Relaxed surfaces of PdS35W18 (P3m1)

Miller indices refer to the conventional cell with roughly a = 9.5 Å, c = 12.3 Å. A slab's termination, or an adsorbate's site, needn't be the most stable one. Unless it was free, the lattice is the bulk crystal's, which may come from another functional.

A (0001) slab (1 Pd, 35 S and 18 W atoms), relaxed in r2SCAN+rVV10 with the first 18 atoms held:
54
Lattice="9.4905 0 0 -4.7452 8.219 0 0 0 24.0463" pbc="T T F"
S -1.56 2.713 10.494
S 1.56 2.713 10.494
S 4.745 2.74 10.51
S -3.176 5.511 10.494
S 0 5.479 10.489
S 3.176 5.511 10.494
S -1.615 8.214 10.494
S 1.615 8.214 10.494
Pd 0 0 10.924
S 1.568 0.905 13.543
S 4.745 0.913 13.54
S 7.923 0.905 13.543
S 0 3.653 13.54
S 3.163 3.653 13.54
S 6.327 3.653 13.54
S -1.582 6.393 13.54
S 1.582 6.393 13.54
S 4.745 6.409 13.543
S 0 0 7.374
S 3.157 0.012 7.369
S 6.333 0.012 7.369
S 1.589 2.728 7.369
S 4.745 2.74 7.385
S 7.902 2.728 7.369
S 0 5.479 7.373
S 3.177 5.479 7.369
S 6.314 5.479 7.369
W 1.562 0.902 8.929
W 4.745 0.913 8.944
W 7.928 0.902 8.929
W 0 3.642 8.932
W 3.164 3.653 8.944
W 6.327 3.653 8.944
W -1.591 6.398 8.932
W 1.591 6.398 8.932
W 4.745 6.415 8.929
W 0 0 15.127
W -1.58 2.74 15.105
W 1.58 2.74 15.105
W 4.745 2.74 15.105
W -3.163 5.481 15.105
W 0 5.479 15.104
W 3.163 5.481 15.105
W -1.583 8.218 15.105
W 1.583 8.218 15.105
S 1.588 0.917 16.677
S 4.745 0.913 16.669
S 7.903 0.917 16.677
S 0 3.654 16.67
S 3.163 3.653 16.669
S 6.328 3.653 16.669
S -1.581 6.392 16.67
S 1.581 6.392 16.67
S 4.745 6.386 16.677

A (11-20) slab (3 Pd, 105 S and 54 W atoms), relaxed in r2SCAN+rVV10:
162
Lattice="12.4209 0 0 0 16.438 0 0 0 27.4615" pbc="T T F"
S 1.647 5.419 7.248
S 7.741 7.534 7.242
S 7.711 1.892 7.263
S 10.877 1.914 7.281
S 10.849 7.39 7.262
S 1.608 10.76 7.322
S 7.767 12.851 7.26
S 10.929 12.861 7.29
S 1.588 16.324 7.284
S 4.754 16.385 7.318
S 4.82 10.613 7.38
S 4.836 5.952 7.47
W 9.306 0.316 7.659
W 3.132 1.499 7.684
W 9.258 5.81 7.657
W 9.351 11.266 7.661
W 3.283 12.297 7.696
Pd 5.353 8.361 7.828
W 3.034 7.222 7.89
W 9.269 2.933 8.856
W 3.043 4.473 8.947
W 9.328 8.422 8.882
S 1.619 13.546 8.904
W 9.329 13.877 8.871
W 3.19 15.304 8.857
S 1.498 2.675 8.998
S 4.711 2.78 8.97
S 7.64 4.658 8.978
S 10.875 4.662 8.97
W 3.032 9.723 8.977
S 7.724 10.148 9.009
S 10.955 10.128 9.021
S 4.811 13.564 9.014
S 7.696 15.582 8.989
S 10.927 15.61 9.004
S 1.256 8.141 9.095
W 9.293 0.075 10.549
W 3.134 1.745 10.546
S 7.756 1.941 10.509
S 10.799 1.963 10.512
S 4.573 5.429 10.543
W 9.263 5.554 10.544
S 10.805 7.407 10.542
S 7.761 7.45 10.508
S 4.623 10.708 10.546
S 1.549 10.859 10.546
S 7.803 12.905 10.521
S 10.849 12.915 10.534
S 1.639 16.277 10.504
S 1.482 5.295 10.589
W 2.925 7.182 10.568
W 9.329 11.037 10.564
W 3.161 12.668 10.551
S 4.671 16.321 10.556
W 9.27 2.853 12.146
S 7.699 4.675 12.143
S 10.823 4.678 12.147
S 4.581 8.055 12.089
W 3.049 9.882 12.144
S 1.576 13.584 12.122
S 10.868 15.65 12.148
S 1.555 2.556 12.163
S 4.684 2.587 12.159
W 3.09 4.414 12.166
S 1.433 8.083 12.192
W 9.282 8.33 12.157
S 10.871 10.139 12.164
S 7.742 10.17 12.15
S 4.702 13.574 12.18
W 9.312 13.817 12.157
W 3.148 15.392 12.158
S 7.734 15.638 12.164
W 9.31 0.126 13.731
W 3.136 1.648 13.731
S 7.716 1.925 13.731
S 10.851 1.96 13.731
S 1.511 5.308 13.731
S 4.645 5.361 13.731
W 9.258 5.596 13.731
W 3.041 7.159 13.731
S 7.7 7.426 13.731
S 10.839 7.4 13.731
S 4.629 10.778 13.731
S 1.518 10.853 13.731
W 9.309 11.079 13.731
W 3.119 12.655 13.731
S 7.744 12.899 13.731
S 10.883 12.9 13.731
S 1.593 16.279 13.731
Pd 5.137 16.281 13.731
S 1.555 2.556 15.299
S 4.684 2.587 15.303
W 9.27 2.853 15.315
W 3.09 4.414 15.295
S 7.699 4.675 15.319
S 10.823 4.678 15.315
S 1.433 8.083 15.27
W 9.282 8.33 15.305
W 3.049 9.882 15.317
S 10.871 10.139 15.297
S 7.742 10.17 15.311
S 1.576 13.584 15.34
S 4.702 13.574 15.281
W 9.312 13.817 15.304
W 3.148 15.392 15.303
S 7.734 15.638 15.297
S 10.868 15.65 15.313
S 4.581 8.055 15.372
W 9.293 0.075 16.912
W 3.134 1.745 16.915
S 10.799 1.963 16.949
S 1.482 5.295 16.872
S 4.573 5.429 16.918
W 9.263 5.554 16.918
W 2.925 7.182 16.893
S 10.805 7.407 16.92
S 4.623 10.708 16.915
S 1.549 10.859 16.915
W 9.329 11.037 16.897
W 3.161 12.668 16.91
S 7.803 12.905 16.94
S 10.849 12.915 16.928
S 4.671 16.321 16.906
S 7.756 1.941 16.952
S 7.761 7.45 16.954
S 1.639 16.277 16.958
S 1.256 8.141 18.367
S 10.955 10.128 18.44
S 4.811 13.564 18.447
S 1.498 2.675 18.464
S 4.711 2.78 18.492
W 3.043 4.473 18.514
S 7.64 4.658 18.484
S 10.875 4.662 18.492
W 3.032 9.723 18.484
S 7.724 10.148 18.452
S 7.696 15.582 18.472
S 10.927 15.61 18.458
W 9.269 2.933 18.605
W 9.328 8.422 18.58
S 1.619 13.546 18.558
W 9.329 13.877 18.591
W 3.19 15.304 18.604
W 3.034 7.222 19.571
Pd 5.353 8.361 19.633
W 9.306 0.316 19.803
W 3.132 1.499 19.778
W 9.258 5.81 19.805
W 9.351 11.266 19.801
W 3.283 12.297 19.766
S 4.836 5.952 19.991
S 4.82 10.613 20.082
S 1.608 10.76 20.139
S 4.754 16.385 20.144
S 7.711 1.892 20.198
S 10.877 1.914 20.181
S 1.647 5.419 20.213
S 10.849 7.39 20.199
S 7.741 7.534 20.22
S 7.767 12.851 20.201
S 10.929 12.861 20.172
S 1.588 16.324 20.178

A (0001) slab (1 Pd, 35 S and 18 W atoms), relaxed in r2SCAN+rVV10 with the first 18 atoms held:
54
Lattice="9.4905 0 0 -4.7452 8.219 0 0 0 24.5451" pbc="T T F"
S 1.587 0.916 10.507
S 4.745 0.913 10.499
S 7.903 0.916 10.507
S 0 3.654 10.501
S 3.163 3.653 10.499
S 6.328 3.653 10.499
S -1.581 6.392 10.501
S 1.581 6.392 10.501
S 4.745 6.386 10.507
S 0 0 13.626
S 3.158 0.011 13.621
S 6.333 0.011 13.621
S 1.589 2.729 13.621
S 4.745 2.74 13.636
S 7.902 2.729 13.621
S 0 5.479 13.625
S 3.176 5.479 13.621
S 6.314 5.479 13.621
S 1.579 0.912 7.375
S 4.745 0.913 7.371
S 7.911 0.912 7.375
S 0 3.652 7.371
S 3.163 3.653 7.371
S 6.328 3.653 7.371
S -1.582 6.393 7.371
S 1.582 6.393 7.371
S 4.745 6.395 7.375
W 0 0 8.944
W 3.163 0 8.936
W 6.327 0 8.936
W -1.582 2.74 8.936
W 1.582 2.74 8.936
W 4.745 2.74 8.934
W -3.164 5.479 8.936
W 0 5.479 8.935
W 3.164 5.479 8.936
W 1.573 0.908 15.173
W 4.745 0.913 15.201
W 7.918 0.908 15.173
W 0 3.639 15.187
W 3.163 3.653 15.201
W 6.327 3.653 15.201
W -1.594 6.399 15.187
W 1.594 6.399 15.187
W 4.745 6.403 15.173
S 0 5.479 16.743
S -1.558 2.709 16.753
S 1.558 2.709 16.753
S 4.745 2.74 16.767
S -3.178 5.515 16.753
S 3.178 5.515 16.753
S -1.62 8.214 16.753
S 1.62 8.214 16.753
Pd 0 0 17.095

A (10-12) slab (3 Pd, 105 S and 54 W atoms), relaxed in r2SCAN+rVV10 with the first 60 atoms held:
162
Lattice="9.4905 0 0 0 20.6031 0 0 0 29.8704" pbc="T T F"
S 0 12.801 12.328
S 3.176 12.799 12.325
S 6.314 12.799 12.325
S 1.587 7.281 12.59
S 4.745 7.273 12.587
S 7.903 7.281 12.59
W 1.591 14.474 13.018
W 4.745 14.485 13.005
W 7.899 14.474 13.018
S 1.615 16.864 13.169
S 7.875 16.864 13.169
S 1.582 1.016 13.394
S 4.745 1.016 13.393
S 7.909 1.016 13.394
W 1.583 3.417 13.539
W 4.745 3.416 13.54
W 7.908 3.417 13.539
Pd 4.745 17.128 13.508
S 1.589 10.605 13.983
S 4.745 10.622 13.988
S 7.902 10.605 13.983
S 0 5.087 14.248
S 3.164 5.089 14.24
S 6.326 5.089 14.24
W 0 12.275 14.679
W 3.164 12.291 14.682
W 6.327 12.291 14.682
S 0 14.68 14.813
S 3.176 14.708 14.798
S 6.315 14.708 14.798
S 0 19.433 15.046
S 3.177 19.428 15.052
S 6.313 19.428 15.052
W 0 1.23 15.192
W 3.165 1.23 15.192
W 6.325 1.23 15.192
S 0 8.431 15.632
S 3.158 8.436 15.621
S 6.333 8.436 15.621
S 1.582 2.903 15.89
S 4.745 2.904 15.89
S 7.908 2.903 15.89
W 1.563 10.088 16.328
W 4.745 10.105 16.333
W 7.928 10.088 16.328
S 1.56 12.476 16.485
S 4.745 12.506 16.481
S 7.93 12.476 16.485
S 1.582 17.247 16.696
S 7.909 17.247 16.696
S 4.745 17.262 16.689
W 1.583 19.646 16.844
W 7.908 19.646 16.844
W 4.745 19.661 16.861
S 1.569 6.241 17.28
S 4.745 6.244 17.283
S 7.921 6.241 17.28
S 0 0.716 17.542
S 3.158 0.723 17.545
S 6.333 0.723 17.545
S 2.385 2.214 7.001
S 7.106 2.214 7.001
Pd 0 2.388 6.963
S 4.745 19.498 7.346
S 1.575 19.418 7.378
S 7.916 19.418 7.378
S 4.745 11.359 7.485
W 0 0.381 8.216
W 3.11 0.455 8.159
W 6.38 0.455 8.159
S 3.17 7.605 8.378
S 6.321 7.605 8.378
S 0 7.772 8.372
S 1.702 11.46 8.515
S 7.788 11.46 8.515
W 3.498 9.851 8.733
W 5.992 9.851 8.733
W 0 10.073 8.784
S 0 17.185 9.039
S 3.168 17.172 9.024
S 6.322 17.172 9.024
W 4.745 18.849 9.733
W 1.594 18.839 9.753
W 7.897 18.839 9.753
S 4.745 0.71 9.885
S 1.579 0.661 9.957
S 7.911 0.661 9.957
S 1.569 5.43 10.071
S 4.745 5.353 10.081
S 7.922 5.43 10.071
W 1.573 7.834 10.243
W 7.917 7.834 10.243
W 4.745 7.741 10.26
S 1.59 14.985 10.662
S 4.745 14.975 10.672
S 7.9 14.985 10.662
S 0 9.544 10.999
S 3.203 9.5 10.992
S 6.288 9.5 10.992
W 3.188 16.636 11.371
W 6.303 16.636 11.371
W 0 16.651 11.379
S 0 19.04 11.544
S 3.199 19.017 11.551
S 6.292 19.017 11.551
S 0 3.219 11.738
S 3.159 3.209 11.74
S 6.331 3.209 11.74
W 0 5.617 11.888
W 3.163 5.607 11.88
W 6.327 5.607 11.88
W 0 7.935 17.961
W 3.154 7.923 17.977
W 6.336 7.923 17.977
S 3.128 10.309 18.119
S 6.363 10.309 18.119
S 3.177 15.032 18.346
S 6.313 15.032 18.346
S 0 15.065 18.312
Pd 0 10.598 18.447
W 3.168 17.44 18.5
W 6.323 17.44 18.5
W 0 17.456 18.493
S 0 4.012 18.91
S 3.196 4.048 18.915
S 6.294 4.048 18.915
S 1.589 19.121 19.198
S 4.745 19.116 19.207
S 7.901 19.121 19.198
W 1.57 5.73 19.643
W 7.921 5.73 19.643
W 4.745 5.814 19.619
S 1.555 8.156 19.764
S 4.745 8.198 19.768
S 7.935 8.156 19.764
S 1.547 12.754 19.891
S 7.943 12.754 19.891
S 4.745 12.722 20.1
W 1.568 15.251 20.119
W 7.923 15.251 20.119
W 4.745 15.201 20.153
S 0 16.927 20.835
S 3.177 16.882 20.851
S 6.313 16.882 20.851
W 0 3.512 21.132
W 3.497 3.737 21.18
W 5.993 3.737 21.18
S 1.703 2.128 21.422
S 7.787 2.128 21.422
S 0 5.817 21.514
S 3.17 5.988 21.498
S 6.32 5.988 21.498
W 2.966 13.009 21.738
W 6.524 13.009 21.738
W 0 13.145 21.678
S 4.745 2.254 22.459
S 4.745 14.475 22.529
S 1.577 14.718 22.56
S 7.913 14.718 22.56
S 0 11.402 22.895
S 3.114 11.266 22.951
S 6.376 11.266 22.951

A (10-13) slab (3 Pd, 105 S and 54 W atoms), relaxed in r2SCAN+rVV10 with the first 60 atoms held:
162
Lattice="9.4905 0 0 4.7452 27.6088 0 0 0 27.7741" pbc="T T F"
W 1.58 6.627 11.812
W 4.745 6.627 11.812
W 7.91 6.627 11.812
W 6.336 20.046 12.05
W 12.645 20.046 12.05
W 9.49 20.06 12.04
S 3.157 16.066 12.305
S 6.334 16.066 12.305
S 9.49 16.083 12.313
S 3.163 1.846 12.469
S 6.327 1.846 12.469
S 9.49 1.861 12.464
S 6.361 22.37 12.628
S 12.62 22.37 12.628
S 3.163 8.147 12.798
S 6.328 8.147 12.798
S 9.49 8.148 12.799
W 3.163 4.179 13.045
W 6.328 4.179 13.045
Pd 9.49 22.568 13.009
W 9.49 4.19 13.064
W 4.745 17.585 13.29
W 7.909 17.6 13.295
W 11.072 17.6 13.295
S 4.745 13.632 13.537
S 7.903 13.639 13.527
S 11.078 13.639 13.527
S 6.327 27.008 13.702
S 9.49 27.007 13.702
S 12.654 27.008 13.702
S 7.921 19.957 13.843
S 11.06 19.957 13.843
S 4.745 19.926 13.853
S 1.587 5.706 14.036
S 4.745 5.699 14.031
S 7.903 5.706 14.036
W 1.583 1.735 14.276
W 4.745 1.733 14.276
W 7.908 1.735 14.276
W 3.182 15.137 14.519
W 6.308 15.137 14.519
W 9.49 15.153 14.527
S 3.176 11.182 14.765
S 6.314 11.182 14.765
S 9.49 11.184 14.768
S 4.745 24.561 14.935
S 7.923 24.555 14.94
S 11.058 24.555 14.94
S 3.185 17.458 15.102
S 6.306 17.458 15.102
S 9.49 17.488 15.104
S 3.164 3.254 15.265
S 6.326 3.254 15.265
S 9.49 3.251 15.273
W 4.745 26.896 15.509
W 7.91 26.896 15.509
W 11.071 26.896 15.509
W 4.745 12.719 15.737
W 7.899 12.706 15.747
W 11.082 12.706 15.747
S 6.324 25.873 7.296
S 9.49 25.876 7.294
S 12.657 25.873 7.296
S 3.163 11.792 7.611
S 6.327 11.792 7.611
S 9.49 11.795 7.612
W 4.745 27.225 8.424
W 7.904 27.225 8.417
W 11.077 27.225 8.417
S 4.745 23.412 8.612
S 7.905 23.394 8.604
S 11.076 23.394 8.604
S 4.745 9.243 8.785
S 7.909 9.245 8.785
S 11.072 9.245 8.785
W 4.745 11.575 9.382
W 7.909 11.577 9.384
W 11.072 11.577 9.384
W 6.332 24.938 9.578
W 9.49 24.926 9.571
W 12.649 24.938 9.578
S 6.333 20.972 9.829
S 9.49 20.961 9.838
S 12.648 20.972 9.829
S 3.163 6.763 10.003
S 6.328 6.763 10.003
S 9.49 6.764 10.002
S 6.33 27.326 10.173
S 9.49 27.325 10.165
S 12.651 27.326 10.173
S 3.164 13.12 10.273
S 6.327 13.12 10.273
S 9.49 13.12 10.278
W 3.163 9.099 10.593
W 6.327 9.099 10.593
W 9.49 9.099 10.593
W 4.745 22.485 10.827
W 7.928 22.466 10.82
W 11.053 22.466 10.82
S 4.745 18.523 11.071
S 7.922 18.519 11.068
S 11.059 18.519 11.068
S 1.576 4.295 11.241
S 4.745 4.293 11.233
S 7.915 4.295 11.241
S 4.745 24.821 11.385
S 7.934 24.786 11.389
S 11.047 24.786 11.389
S 4.745 10.612 11.588
S 7.908 10.612 11.589
S 11.073 10.612 11.589
S 1.588 8.733 15.975
S 7.903 8.733 15.975
S 4.745 8.75 16.04
S 6.326 22.102 16.176
S 9.49 22.116 16.17
S 12.655 22.102 16.176
S 7.873 15.033 16.333
S 11.108 15.033 16.333
S 1.583 0.806 16.496
S 4.745 0.807 16.497
S 7.908 0.806 16.496
Pd 4.745 15.209 16.655
W 6.328 24.439 16.742
W 12.653 24.439 16.742
W 9.49 24.449 16.762
W 9.49 10.238 16.985
W 3.159 10.274 16.994
W 6.331 10.274 16.994
S 3.193 6.303 17.244
S 6.297 6.303 17.244
S 4.745 19.584 17.374
S 7.905 19.587 17.384
S 11.076 19.587 17.384
S 3.176 12.631 17.546
S 6.314 12.631 17.546
S 9.49 12.579 17.551
S 4.745 25.958 17.727
S 7.903 25.965 17.732
S 11.078 25.965 17.732
S 9.49 6.154 18.028
W 4.745 21.971 17.984
W 7.908 21.972 17.981
W 11.073 21.972 17.981
W 1.688 7.803 18.159
W 7.802 7.803 18.159
W 4.745 7.822 18.274
S 7.926 10.113 18.798
S 11.055 10.113 18.798
S 4.745 10.167 18.799
S 6.327 23.499 18.958
S 9.49 23.495 18.967
S 12.654 23.499 18.958
W 6.313 19.662 19.131
W 9.49 19.659 19.133
W 12.668 19.662 19.131
S 3.101 7.7 20.045
S 6.389 7.7 20.045
Pd 9.49 7.155 20.095
S 7.906 21.013 20.249
S 11.075 21.013 20.249
S 4.745 21.021 20.258
